Relaxed structures: P42/mnm Ti2N(110) on Fm-3m TiN(100)

3 cells of Ti2N(110) on 7 of TiN(100), with [001] along [011]; the film is strained by +0.1% and −1.0% in the plane and +0.4% along its normal. The learned potential PET-MAD placed the film on the substrate, for up to three pairs of terminations. DFT then relaxed up to 6 Å on each side of the interface, with the rest of the substrate held and the rest of the film rigid, and the same atoms of each slab alone.

The interface (66 N and 90 Ti atoms), relaxed in r2SCAN+rVV10:
156
Lattice="2.9929 0 0 0 20.9503 0 0 0 38.4" pbc="T T F"
N 0.001 0 6.737
N 0.001 2.993 6.737
N 0.001 5.985 6.737
N 0.001 8.978 6.737
N 0.001 11.971 6.737
N 0.001 14.964 6.737
N 0.001 17.957 6.737
Ti 1.496 1.494 6.92
Ti 1.496 4.487 6.92
Ti 1.496 7.48 6.92
Ti 1.496 10.473 6.92
Ti 1.496 13.466 6.92
Ti 1.496 16.459 6.92
Ti 1.496 19.451 6.92
Ti 2.991 -0.002 8.921
N 1.496 1.495 8.901
Ti 2.991 2.991 8.921
N 1.496 4.488 8.901
Ti 2.991 5.984 8.921
N 1.496 7.481 8.901
Ti 2.991 8.977 8.921
N 1.496 10.473 8.901
Ti 2.991 11.97 8.921
N 1.496 13.466 8.901
Ti 2.991 14.962 8.921
N 1.496 16.459 8.901
Ti 2.991 17.955 8.921
N 1.496 19.452 8.901
N 2.992 -0.001 11.03
Ti 1.494 1.496 11.001
N 2.992 2.992 11.03
Ti 1.494 4.489 11.001
N 2.992 5.984 11.03
Ti 1.494 7.482 11.001
N 2.992 8.977 11.03
Ti 1.494 10.475 11.001
N 2.992 11.97 11.03
Ti 1.494 13.468 11.001
N 2.992 14.963 11.03
Ti 1.494 16.461 11.001
N 2.992 17.956 11.03
Ti 1.494 19.454 11.001
N 1.495 1.502 13.071
Ti 2.991 3.013 13.117
N 1.495 4.494 13.132
N 1.495 7.48 13.136
N 1.495 13.474 13.132
Ti 2.991 14.967 13.142
N 1.495 16.459 13.117
Ti 2.991 17.951 13.111
N 1.495 19.449 13.053
Ti 2.991 20.944 13.085
Ti 2.991 5.979 13.157
Ti 2.991 8.982 13.171
N 1.495 10.478 13.153
Ti 2.991 11.974 13.168
N 2.991 -0.002 15.102
Ti 1.495 19.458 15.11
Ti 1.495 1.479 15.159
N 2.991 2.969 15.214
N 2.991 15.012 15.242
N 2.991 17.973 15.196
Ti 1.495 4.454 15.285
N 2.991 5.951 15.263
Ti 1.495 7.461 15.299
N 2.991 8.979 15.275
Ti 1.495 10.482 15.323
N 2.991 11.995 15.276
Ti 1.495 13.523 15.292
Ti 1.495 16.496 15.253
Ti 2.992 20.86 17.079
Ti 2.992 2.878 17.248
Ti 2.992 18.11 17.229
N 1.495 1.392 17.257
Ti 2.992 5.799 17.335
N 1.495 7.419 17.345
Ti 2.992 9.018 17.332
Ti 2.992 12.002 17.325
Ti 2.992 15.167 17.312
N 1.495 19.512 17.279
N 1.495 13.581 17.35
N 1.495 4.322 17.492
N 1.495 10.511 17.493
N 1.495 16.624 17.455
Ti 1.495 0.782 19.189
Ti 1.495 7.311 19.292
Ti 1.495 13.809 19.305
Ti 1.495 10.556 19.639
Ti 1.496 17.118 19.579
Ti 1.496 3.856 19.655
N 2.992 17.511 21.017
Ti 2.992 19.675 21.021
N 1.496 0.134 21.13
N 2.992 3.722 21.078
N 2.992 10.576 21.074
Ti 2.992 1.645 21.221
Ti 2.992 5.77 21.22
Ti 2.992 8.566 21.244
Ti 2.992 12.591 21.241
Ti 2.992 15.421 21.244
N 1.496 7.152 21.293
N 1.495 14.019 21.307
Ti 1.496 17.615 22.471
Ti 1.496 3.688 22.553
Ti 1.496 10.581 22.566
Ti 1.496 0.051 23.205
Ti 1.496 7.101 23.284
Ti 1.496 14.052 23.288
N 2.992 0.11 24.643
Ti 2.992 2.188 24.642
N 1.495 3.602 24.643
Ti 2.992 5.016 24.643
N 2.992 7.093 24.643
Ti 2.992 9.171 24.642
N 1.495 10.585 24.643
Ti 2.992 11.999 24.643
N 2.992 14.077 24.643
Ti 2.992 16.154 24.642
N 1.495 17.568 24.643
Ti 2.992 18.983 24.643
Ti 1.496 0.11 26.067
Ti 1.496 7.094 26.067
Ti 1.496 14.077 26.067
Ti 1.496 3.602 26.722
Ti 1.496 10.585 26.722
Ti 1.496 17.568 26.722
N 1.495 0.107 28.141
Ti 2.992 1.526 28.116
N 2.992 3.597 28.115
Ti 2.992 5.669 28.118
N 1.495 7.091 28.141
Ti 2.992 8.51 28.116
N 2.992 10.58 28.115
Ti 2.992 12.653 28.118
N 1.495 14.074 28.141
Ti 2.992 15.493 28.116
N 2.992 17.564 28.115
Ti 2.992 19.636 28.118
Ti 1.495 3.598 29.541
Ti 1.495 10.581 29.541
Ti 1.495 17.564 29.541
Ti 1.495 0.106 30.228
Ti 1.495 7.089 30.228
Ti 1.495 14.073 30.228
N 2.99 0.104 31.506
Ti 2.992 2.177 31.486
Ti 2.991 5.016 31.487
N 2.99 7.087 31.506
Ti 2.992 9.161 31.486
Ti 2.991 11.999 31.487
N 2.99 14.071 31.506
Ti 2.992 16.144 31.486
Ti 2.991 18.983 31.487
N 1.493 3.596 31.706
N 1.493 10.579 31.706
N 1.493 17.563 31.706

The strained slab of P42/mnm Ti2N(110) alone (24 N and 48 Ti atoms), relaxed in r2SCAN+rVV10:
72
Lattice="2.9929 0 0 0 20.9503 0 0 0 25.6" pbc="T T F"
Ti 1.499 0.141 6.585
Ti 1.499 7.124 6.585
Ti 1.499 14.108 6.585
Ti 1.499 3.634 7.088
Ti 1.499 10.618 7.088
Ti 1.499 17.601 7.088
N 0.003 3.634 8.401
N 0.003 10.618 8.401
N 0.003 17.601 8.401
N 1.499 0.143 8.55
Ti 0.003 1.565 8.493
Ti 0.003 5.703 8.492
N 1.499 7.126 8.55
Ti 0.003 8.549 8.493
Ti 0.003 12.687 8.492
N 1.499 14.11 8.55
Ti 0.003 15.532 8.493
Ti 0.003 19.67 8.492
Ti 1.499 3.635 9.888
Ti 1.499 10.618 9.888
Ti 1.499 17.601 9.888
Ti 1.499 0.142 10.575
Ti 1.499 7.126 10.575
Ti 1.499 14.109 10.575
N 0.003 0.142 11.973
Ti 0.003 2.22 11.972
N 1.499 3.634 11.973
Ti 0.003 5.048 11.973
N 0.003 7.126 11.973
Ti 0.003 9.204 11.972
N 1.499 10.617 11.973
Ti 0.003 12.032 11.973
N 0.003 14.109 11.973
Ti 0.003 16.187 11.972
N 1.499 17.601 11.973
Ti 0.003 19.015 11.973
Ti 1.499 0.142 13.397
Ti 1.499 7.126 13.397
Ti 1.499 14.109 13.397
Ti 1.499 3.634 14.052
Ti 1.499 10.617 14.052
Ti 1.499 17.601 14.052
Ti 0.002 1.559 15.446
N 0.003 3.629 15.445
Ti 0.002 5.702 15.447
Ti 0.002 8.542 15.446
N 0.003 10.613 15.445
Ti 0.002 12.685 15.447
Ti 0.002 15.526 15.446
N 0.003 17.596 15.445
Ti 0.002 19.669 15.447
N 1.498 0.14 15.471
N 1.498 7.123 15.471
N 1.498 14.107 15.471
Ti 1.499 3.63 16.871
Ti 1.499 10.613 16.871
Ti 1.499 17.597 16.871
Ti 1.499 0.139 17.558
Ti 1.499 7.122 17.558
Ti 1.499 14.105 17.558
N 0.001 0.136 18.836
Ti 0.003 2.21 18.816
Ti 0.002 5.048 18.817
N 0.001 7.12 18.836
Ti 0.003 9.193 18.816
Ti 0.002 12.032 18.817
N 0.001 14.103 18.836
Ti 0.003 16.176 18.816
Ti 0.002 19.015 18.817
N 1.497 3.628 19.037
N 1.497 10.612 19.037
N 1.497 17.595 19.037

The interface (66 N and 90 Ti atoms), relaxed in r2SCAN+rVV10:
156
Lattice="2.9929 0 0 0 20.9503 0 0 0 40.32" pbc="T T F"
N 0.001 0 7.269
N 0.001 2.993 7.269
N 0.001 5.985 7.269
N 0.001 8.978 7.269
N 0.001 11.971 7.269
N 0.001 14.964 7.269
N 0.001 17.957 7.269
Ti 1.496 1.494 7.452
Ti 1.496 4.487 7.452
Ti 1.496 7.48 7.452
Ti 1.496 10.473 7.452
Ti 1.496 13.466 7.452
Ti 1.496 16.459 7.452
Ti 1.496 19.451 7.452
N 1.496 1.495 9.432
N 1.496 4.488 9.432
N 1.496 7.481 9.432
N 1.496 10.473 9.432
N 1.496 13.466 9.432
N 1.496 16.459 9.432
N 1.496 19.452 9.432
Ti 2.991 -0.002 9.453
Ti 2.991 2.991 9.453
Ti 2.991 5.984 9.453
Ti 2.991 8.977 9.453
Ti 2.991 11.97 9.453
Ti 2.991 14.962 9.453
Ti 2.991 17.955 9.453
Ti 1.494 1.496 11.533
Ti 1.494 4.489 11.533
Ti 1.494 7.482 11.533
Ti 1.494 10.475 11.533
Ti 1.494 13.468 11.533
Ti 1.494 16.461 11.533
Ti 1.494 19.454 11.533
N 2.992 -0.001 11.562
N 2.992 2.992 11.562
N 2.992 5.984 11.562
N 2.992 8.977 11.562
N 2.992 11.97 11.562
N 2.992 14.963 11.562
N 2.992 17.956 11.562
N 1.495 10.467 13.648
Ti 2.991 11.965 13.645
N 1.495 13.467 13.595
Ti 2.991 14.964 13.636
N 1.495 16.461 13.595
Ti 2.991 17.962 13.645
N 1.495 19.46 13.648
Ti 2.991 0.016 13.681
N 1.495 1.495 13.659
Ti 2.991 2.978 13.7
N 1.495 4.489 13.679
Ti 2.991 6 13.7
N 1.495 7.482 13.659
Ti 2.991 8.961 13.681
N 2.991 11.987 15.715
Ti 1.495 13.455 15.66
N 2.991 14.964 15.708
Ti 1.495 16.474 15.66
N 2.991 17.941 15.715
Ti 1.495 1.469 15.777
N 2.991 2.975 15.833
N 2.991 6.003 15.833
Ti 1.495 7.509 15.777
N 2.991 9.011 15.838
Ti 1.495 10.508 15.796
Ti 1.495 19.421 15.797
N 2.991 20.918 15.838
Ti 1.495 4.489 15.86
Ti 2.991 12.148 17.717
Ti 2.991 14.964 17.683
Ti 2.991 17.78 17.717
N 1.495 13.536 17.815
N 1.495 16.393 17.815
N 1.495 1.408 17.931
Ti 2.991 2.858 17.886
N 1.495 4.489 17.93
Ti 2.991 6.12 17.886
N 1.495 7.57 17.931
Ti 2.991 9.03 17.912
N 1.495 10.605 17.91
N 1.495 19.323 17.911
Ti 2.991 20.898 17.912
Ti 1.496 4.489 19.932
Ti 1.496 11.101 19.904
Ti 1.496 18.828 19.904
N 1.496 14.964 21.049
Ti 2.993 2.403 21.238
Ti 2.993 6.576 21.239
Ti 2.993 13.563 21.199
Ti 2.993 16.366 21.198
N 1.496 1.055 21.285
N 2.993 4.489 21.338
N 1.496 7.924 21.285
N 2.993 11.417 21.293
N 2.992 18.512 21.293
Ti 2.993 9.31 21.402
Ti 2.993 20.62 21.402
Ti 1.496 4.489 22.715
Ti 1.496 11.511 22.67
Ti 1.496 18.418 22.67
Ti 1.496 14.965 23.269
Ti 1.496 1.063 23.396
Ti 1.496 7.918 23.396
Ti 0 10.062 24.745
N 0 14.965 24.732
Ti 0 19.868 24.744
N 0 1.002 24.789
Ti 0 3.077 24.802
N 1.496 4.49 24.786
Ti 0 5.903 24.802
N 0 7.977 24.789
N 1.496 11.479 24.758
Ti 0 12.903 24.762
Ti 0 17.027 24.762
N 1.496 18.451 24.758
Ti 1.496 0.999 26.19
Ti 1.496 7.982 26.19
Ti 1.496 14.966 26.19
Ti 1.496 4.49 26.845
Ti 1.496 11.474 26.845
Ti 1.496 18.457 26.845
Ti 0 2.411 28.25
N 0 4.486 28.247
Ti 0 9.395 28.25
N 0 11.469 28.247
Ti 0 16.378 28.25
N 0 18.452 28.247
N 1.496 0.996 28.257
Ti 0 6.563 28.254
N 1.496 7.98 28.257
Ti 0 13.546 28.254
N 1.496 14.963 28.257
Ti 0 20.53 28.254
Ti 1.496 4.487 29.658
Ti 1.496 11.47 29.658
Ti 1.496 18.454 29.658
Ti 1.496 0.997 30.33
Ti 1.496 7.98 30.33
Ti 1.496 14.964 30.33
Ti 0.001 3.096 31.7
Ti 0 5.876 31.69
Ti 0.001 10.08 31.7
Ti 0 12.86 31.69
Ti 0.001 17.063 31.7
Ti 0 19.843 31.69
N 0 0.995 31.771
N 1.496 4.484 31.79
N 0 7.979 31.771
N 1.496 11.468 31.79
N 0 14.962 31.771
N 1.496 18.451 31.79
Ti 1.497 0.987 33.073
Ti 1.497 7.971 33.073
Ti 1.497 14.954 33.073

The strained slab of P42/mnm Ti2N(110) alone (24 N and 48 Ti atoms), relaxed in r2SCAN+rVV10:
72
Lattice="2.9929 0 0 0 20.9503 0 0 0 26.88" pbc="T T F"
Ti 1.498 4.493 6.918
Ti 1.498 11.476 6.918
Ti 1.498 18.46 6.918
N 1.498 1.002 8.149
N 1.498 7.985 8.149
N 1.498 14.969 8.149
Ti 0.001 2.382 8.211
N 0.001 4.493 8.221
Ti 0.001 6.605 8.21
Ti 0.001 9.366 8.211
N 0.001 11.477 8.221
Ti 0.001 13.588 8.21
Ti 0.001 16.349 8.211
N 0.001 18.46 8.221
Ti 0.001 20.572 8.21
Ti 1.498 4.494 9.627
Ti 1.498 11.477 9.627
Ti 1.498 18.461 9.627
Ti 1.498 1.001 10.291
Ti 1.498 7.984 10.291
Ti 1.498 14.968 10.291
N 0.001 1.001 11.701
Ti 0.001 3.074 11.695
N 1.498 4.493 11.697
Ti 0.001 5.912 11.696
N 0.001 7.985 11.701
Ti 0.001 10.057 11.695
N 1.498 11.477 11.697
Ti 0.001 12.896 11.696
N 0.001 14.968 11.701
Ti 0.001 17.041 11.695
N 1.498 18.46 11.697
Ti 0.001 19.879 11.696
Ti 1.498 1.002 13.115
Ti 1.498 7.986 13.115
Ti 1.498 14.969 13.115
Ti 1.498 4.494 13.77
Ti 1.498 11.477 13.77
Ti 1.498 18.461 13.77
N 1.498 1 15.183
Ti 0.001 2.415 15.175
N 0.001 4.489 15.172
Ti 0.001 6.566 15.18
N 1.498 7.983 15.183
Ti 0.001 9.398 15.175
N 0.001 11.472 15.172
Ti 0.001 13.55 15.18
N 1.498 14.967 15.183
Ti 0.001 16.381 15.175
N 0.001 18.456 15.172
Ti 0.001 20.533 15.18
Ti 1.497 4.491 16.584
Ti 1.497 11.474 16.584
Ti 1.497 18.457 16.584
Ti 1.498 1 17.256
Ti 1.498 7.984 17.256
Ti 1.498 14.967 17.256
Ti 0.002 3.1 18.625
Ti 0.002 5.88 18.615
Ti 0.002 10.083 18.625
Ti 0.002 12.863 18.615
Ti 0.002 17.067 18.625
Ti 0.002 19.847 18.615
N 0.001 0.999 18.696
N 1.498 4.488 18.716
N 0.001 7.982 18.696
N 1.498 11.471 18.716
N 0.001 14.966 18.696
N 1.498 18.455 18.716
Ti 1.498 0.991 19.998
Ti 1.498 7.974 19.998
Ti 1.498 14.958 19.998

The interface (66 N and 90 Ti atoms), relaxed in r2SCAN+rVV10:
156
Lattice="2.9929 0 0 0 20.9503 0 0 0 38.4" pbc="T T F"
N 0.001 0 6.634
N 0.001 2.993 6.634
N 0.001 5.985 6.634
N 0.001 8.978 6.634
N 0.001 11.971 6.634
N 0.001 14.964 6.634
N 0.001 17.957 6.634
Ti 1.496 1.494 6.816
Ti 1.496 4.487 6.816
Ti 1.496 7.48 6.816
Ti 1.496 10.473 6.816
Ti 1.496 13.466 6.816
Ti 1.496 16.459 6.816
Ti 1.496 19.451 6.816
Ti 2.991 -0.002 8.818
N 1.496 1.495 8.797
Ti 2.991 2.991 8.818
N 1.496 4.488 8.797
Ti 2.991 5.984 8.818
N 1.496 7.481 8.797
Ti 2.991 8.977 8.818
N 1.496 10.473 8.797
Ti 2.991 11.97 8.818
N 1.496 13.466 8.797
Ti 2.991 14.962 8.818
N 1.496 16.459 8.797
Ti 2.991 17.955 8.818
N 1.496 19.452 8.797
N 2.992 -0.001 10.927
Ti 1.494 1.496 10.898
N 2.992 2.992 10.927
Ti 1.494 4.489 10.898
N 2.992 5.984 10.927
Ti 1.494 7.482 10.898
N 2.992 8.977 10.927
Ti 1.494 10.475 10.898
N 2.992 11.97 10.927
Ti 1.494 13.468 10.898
N 2.992 14.963 10.927
Ti 1.494 16.461 10.898
N 2.992 17.956 10.927
Ti 1.494 19.454 10.898
N 1.495 16.461 12.929
Ti 2.991 0.028 13.034
N 1.495 10.458 13.038
Ti 2.991 11.931 13.014
N 1.495 13.451 12.963
Ti 2.991 14.96 12.968
Ti 2.991 17.962 12.993
N 1.495 19.464 12.996
N 1.495 1.499 13.058
Ti 2.991 2.981 13.075
N 1.495 4.478 13.073
Ti 2.991 5.978 13.113
N 1.495 7.479 13.069
Ti 2.991 8.974 13.067
Ti 1.495 13.467 15.034
N 2.991 14.966 14.99
Ti 1.495 16.463 14.972
N 2.991 11.992 15.121
N 2.991 17.942 15.053
Ti 1.495 19.425 15.093
Ti 1.495 1.452 15.205
Ti 1.495 4.426 15.24
N 2.991 5.978 15.212
Ti 1.495 7.529 15.237
Ti 1.495 10.492 15.16
N 2.991 20.899 15.159
N 2.991 2.934 15.306
N 2.991 9.021 15.288
Ti 2.992 15.092 16.965
N 1.495 13.625 17.076
N 1.495 16.425 17.139
Ti 2.992 17.784 17.065
Ti 2.992 12.161 17.216
N 1.495 19.239 17.216
N 1.495 1.233 17.328
N 1.495 4.457 17.341
Ti 2.992 5.978 17.285
N 1.495 7.511 17.32
N 1.495 10.717 17.315
Ti 2.992 20.695 17.28
Ti 2.992 2.772 17.707
Ti 2.992 9.225 17.7
Ti 1.495 13.978 19.09
N 2.992 12.632 19.328
Ti 1.495 18.895 19.334
Ti 1.495 0.759 19.421
N 1.495 2.719 19.406
Ti 1.495 4.655 19.401
N 2.992 6.001 19.363
Ti 1.495 7.358 19.354
N 1.495 9.283 19.388
N 2.992 20.291 19.379
Ti 1.495 11.257 19.483
Ti 2.992 16.33 20.703
Ti 2.992 2.679 20.835
Ti 2.992 9.315 20.82
N 1.496 14.886 20.854
Ti 2.992 13.264 21.378
Ti 2.992 20.235 21.443
Ti 2.992 6.106 21.461
Ti 1.496 18.031 22.733
Ti 1.496 10.999 22.767
N 2.992 16.61 22.773
Ti 1.496 1.235 22.878
N 2.992 2.647 22.889
Ti 1.496 4.054 22.9
N 1.496 6.11 22.87
Ti 1.496 8.167 22.936
N 2.992 9.595 22.862
N 1.496 13.077 22.854
Ti 1.496 15.196 22.902
N 1.496 20.108 22.862
Ti 2.992 6.123 24.271
Ti 2.992 13.106 24.271
Ti 2.992 20.09 24.271
Ti 2.992 2.631 24.926
Ti 2.992 9.614 24.926
Ti 2.992 16.598 24.926
Ti 1.495 0.553 26.351
N 1.496 2.631 26.351
Ti 1.496 4.709 26.35
N 2.992 6.123 26.351
Ti 1.495 7.537 26.351
N 1.496 9.615 26.351
Ti 1.496 11.692 26.35
N 2.992 13.106 26.351
Ti 1.495 14.52 26.351
N 1.496 16.598 26.351
Ti 1.496 18.676 26.35
N 2.992 20.09 26.351
Ti 2.991 2.632 27.739
Ti 2.991 9.615 27.739
Ti 2.991 16.599 27.739
Ti 2.991 6.125 28.43
Ti 2.991 13.108 28.43
Ti 2.991 20.091 28.43
Ti 1.496 1.21 29.792
N 2.991 2.63 29.765
Ti 1.495 4.048 29.788
Ti 1.496 8.193 29.792
N 2.991 9.613 29.765
Ti 1.495 11.032 29.788
Ti 1.496 15.176 29.792
N 2.991 16.597 29.765
Ti 1.495 18.015 29.788
N 1.495 6.12 29.92
N 1.495 13.103 29.92
N 1.495 20.086 29.92
Ti 2.991 6.118 31.242
Ti 2.991 13.101 31.242
Ti 2.991 20.085 31.242
Ti 2.988 2.627 31.759
Ti 2.988 9.611 31.759
Ti 2.988 16.594 31.759

The strained slab of P42/mnm Ti2N(110) alone (24 N and 48 Ti atoms), relaxed in r2SCAN+rVV10:
72
Lattice="2.9929 0 0 0 20.9503 0 0 0 25.6" pbc="T T F"
N 0.002 5.931 6.518
N 0.002 12.915 6.518
N 0.002 19.898 6.518
Ti 1.498 0.371 6.749
N 1.498 2.439 6.731
Ti 1.498 4.509 6.749
Ti 1.498 7.354 6.748
N 1.498 9.423 6.731
Ti 1.498 11.492 6.749
Ti 1.498 14.337 6.749
N 1.498 16.407 6.731
Ti 1.498 18.476 6.749
Ti 0.002 2.44 8.023
Ti 0.002 9.423 8.023
Ti 0.002 16.407 8.023
Ti 0.002 5.933 8.705
Ti 0.002 12.916 8.705
Ti 0.002 19.899 8.705
Ti 1.499 1.021 10.137
N 0.002 2.441 10.132
Ti 1.499 3.861 10.137
N 1.499 5.933 10.136
Ti 1.499 8.005 10.138
N 0.002 9.424 10.132
Ti 1.499 10.844 10.137
N 1.499 12.916 10.136
Ti 1.499 14.988 10.138
N 0.002 16.408 10.132
Ti 1.499 17.828 10.138
N 1.499 19.9 10.136
Ti 0.002 5.933 11.549
Ti 0.002 12.917 11.549
Ti 0.002 19.9 11.549
Ti 0.002 2.442 12.204
Ti 0.002 9.425 12.204
Ti 0.002 16.408 12.204
Ti 1.499 0.364 13.629
N 1.499 2.442 13.629
Ti 1.499 4.519 13.629
N 0.002 5.933 13.629
Ti 1.499 7.347 13.629
N 1.499 9.425 13.629
Ti 1.499 11.503 13.629
N 0.002 12.917 13.629
Ti 1.499 14.331 13.629
N 1.499 16.409 13.629
Ti 1.499 18.486 13.629
N 0.002 19.9 13.629
Ti 0.002 2.442 15.018
Ti 0.002 9.426 15.018
Ti 0.002 16.409 15.018
Ti 0.001 5.935 15.709
Ti 0.001 12.918 15.709
Ti 0.001 19.902 15.709
N 0.001 2.44 17.044
N 0.001 9.424 17.044
N 0.001 16.407 17.044
Ti 1.499 1.02 17.07
Ti 1.498 3.859 17.067
Ti 1.499 8.003 17.07
Ti 1.498 10.842 17.067
Ti 1.499 14.987 17.07
Ti 1.498 17.826 17.067
N 1.498 5.93 17.198
N 1.498 12.913 17.198
N 1.498 19.897 17.198
Ti 0.001 5.928 18.52
Ti 0.001 12.912 18.52
Ti 0.001 19.895 18.52
Ti 2.991 2.438 19.038
Ti 2.991 9.421 19.038
Ti 2.991 16.404 19.038
